Relaxed point defects in Mn2Fe7 (P-3m1)

Each is one defect in a periodic cell, named by the atoms that it adds and removes. Nearby atoms may have rearranged, and its site needn't be the most stable one. Unless it was free, the lattice is the bulk crystal's, which may come from another functional.

One interstitial C atom (CFe63Mn18, net moment 231.5 μB), relaxed in r2SCAN with the lattice free:
82
Lattice="6.1569 3.5732 -7.5583 0.016 7.1186 7.5583 6.2953 -3.6346 7.642" pbc="T T T"
Fe 6.156 3.583 -4.939
Fe 4.099 2.391 -3.302
Fe 8.238 2.381 -3.252
Fe 6.16 5.961 -3.302
Fe 6.114 3.607 -2.486
Mn 3.883 4.896 -1.879
Mn 10.385 1.142 -1.701
Mn 2.102 1.2 -1.71
Mn 6.225 1.194 -1.683
Mn 8.26 4.718 -1.683
Mn 6.193 8.286 -1.71
Fe 8.35 2.317 -0.777
Fe 4.165 2.46 -0.821
C 5.19 4.141 -0.841
Fe 6.134 5.869 -0.821
Fe 0.019 -0.002 0.008
Fe 4.151 0.027 0.004
Fe 8.233 7.098 0.004
Fe 6.46 3.408 0.227
Fe 10.403 1.132 0.849
Fe 2.096 1.198 0.829
Fe 4.164 4.734 0.75
Fe 6.192 8.292 0.829
Fe 6.266 1.108 0.869
Fe 8.355 4.726 0.869
Mn 4.199 2.358 1.736
Mn 6.238 5.891 1.736
Mn 8.343 2.321 1.766
Fe 2.097 3.547 2.548
Fe 4.158 7.117 2.548
Fe 8.311 -0.068 2.593
Fe 4.155 -0.021 2.574
Fe 10.395 3.542 2.593
Fe 8.277 7.118 2.574
Fe 6.277 3.514 2.655
Fe 6.242 1.123 3.339
Fe 2.092 1.184 3.305
Fe 10.365 1.153 3.316
Fe 4.157 4.737 3.267
Fe 8.33 4.739 3.339
Fe 6.202 8.303 3.305
Fe 6.258 -1.25 4.32
Fe 4.171 2.349 4.295
Fe 8.267 2.365 4.302
Fe 2.1 5.925 4.274
Fe 6.232 5.919 4.295
Fe 10.393 5.912 4.32
Fe 8.283 -0.069 5.033
Fe 4.175 -0.041 5.023
Fe 2.099 3.528 4.991
Fe 10.383 3.568 5.033
Fe 4.176 7.125 4.991
Fe 8.305 7.111 5.023
Fe 6.227 3.542 5.087
Mn 4.146 4.744 5.833
Mn 6.232 1.14 5.888
Mn 8.31 4.739 5.888
Fe 6.293 -1.255 6.804
Fe 4.168 2.358 6.778
Fe 8.262 2.368 6.829
Fe 2.09 5.931 6.766
Fe 6.223 5.918 6.778
Fe 10.414 5.884 6.804
Fe 8.347 -0.058 7.623
Fe 4.237 -0.045 7.599
Fe 6.237 3.537 7.624
Fe 10.405 3.507 7.623
Fe 8.339 7.059 7.599
Fe 6.289 1.146 8.432
Fe 4.142 4.746 8.377
Fe 8.333 4.687 8.432
Mn 6.313 -1.25 9.346
Mn 4.226 2.371 9.326
Mn 2.081 5.936 9.314
Mn 6.241 5.86 9.326
Mn 10.421 5.864 9.346
Mn 8.389 2.294 9.363
Fe 6.3 3.5 10.211
Fe 6.318 1.117 10.92
Fe 4.186 4.721 10.869
Fe 8.373 4.676 10.92
Fe 6.33 3.483 12.656
